Relaxed point defects in SnAlTaO6 (P42nm)

Each is one defect in a periodic cell, named by the atoms that it adds and removes. Nearby atoms may have rearranged, and its site needn't be the most stable one. Unless it was free, the lattice is the bulk crystal's, which may come from another functional.

One O vacancy (Al10O59Sn10Ta10), relaxed in r2SCAN:
89
Lattice="4.6323 0 -9.1042 -4.6323 9.2646 0 18.5292 -13.8969 0" pbc="T T T"
Sn 18.541 -9.27 -9.096
Sn 4.675 0.038 -9.082
Sn 9.227 -0.005 -9.071
Sn 4.656 4.632 -9.079
Ta 20.892 -11.534 -7.56
Ta 16.194 -6.973 -7.636
Ta 6.949 -2.315 -7.556
Ta 11.607 -2.293 -7.57
Ta 7.086 2.462 -7.604
O 19.453 -10.168 -7.488
O 17.62 -8.366 -7.505
O 14.879 -5.491 -7.539
O 13.059 -3.64 -7.526
O 10.159 -0.899 -7.5
O 8.29 0.894 -7.452
O 3.727 5.54 -7.491
O 5.559 -0.848 -7.433
O 3.798 0.934 -7.432
O 5.527 3.676 -7.448
O 12.66 -5.866 -6.316
O 15.243 -7.913 -6.154
O 19.934 -12.524 -6.131
Al 18.524 -9.26 -6.065
O 17.115 -6.066 -6.109
Al 13.969 -4.575 -6.088
O 10.639 -3.267 -6.148
O 7.911 -1.375 -6.115
O 12.535 -1.349 -6.118
Al 4.467 -0.162 -6.053
Al 9.286 -0.025 -6.05
O 3.267 3.294 -6.093
O 1.343 6.007 -6.127
Al 9.255 -4.595 -6.046
Sn 6.727 2.089 -4.705
O 17.647 -8.403 -4.585
O 14.775 -5.496 -4.605
O 10.112 -5.423 -4.587
O 8.376 -3.731 -4.577
O 13.052 -3.745 -4.609
O 10.157 -0.898 -4.578
O 5.499 -0.84 -4.617
O 8.47 0.836 -4.582
O 3.792 0.867 -4.616
O 0.87 3.775 -4.584
Sn 16.157 -6.996 -4.536
Sn 6.935 -2.311 -4.523
Sn 11.586 -2.332 -4.528
Sn 2.302 2.303 -4.513
O 12.437 -6.096 -3.069
Ta 9.285 -4.654 -3.035
Ta 13.818 -4.713 -3.048
Ta 4.605 -0.025 -2.988
Ta 9.237 0.002 -3.025
O 1.387 1.382 -2.954
Ta -0.013 4.634 -3.019
O -1.426 7.835 -2.956
O 17.13 -10.679 -2.932
O 15.3 -7.869 -2.917
O 6.024 -3.212 -2.933
O 10.687 -3.231 -2.929
O 7.825 -1.391 -2.928
O 6.003 1.371 -2.893
O 3.231 3.205 -2.931
O 14.861 -10.226 -1.561
O 12.943 -8.304 -1.565
Al 11.591 -6.942 -1.577
O 10.239 -5.577 -1.567
O 14.826 -5.6 -1.58
O 8.318 -3.659 -1.574
O 12.94 -3.706 -1.577
O 5.549 -0.981 -1.556
O 3.648 0.936 -1.566
O 0.961 3.688 -1.572
O -0.954 5.585 -1.553
Al 16.225 -11.578 -1.519
Al 6.949 -2.328 -1.51
Al 2.266 2.283 -1.543
Al -2.331 6.943 -1.514
O 10.677 -7.821 -0.052
O 3.222 3.22 -0.072
O 15.336 -7.802 -0.017
O 12.481 -6.083 -0.042
Sn 9.316 -4.567 -0.006
O 6.097 -3.201 -0.017
O 10.773 -3.162 -0.026
O 3.154 -1.441 -0.031
O 7.796 -1.424 -0.047
O 1.469 1.481 -0.036
O -1.41 3.184 -0.031
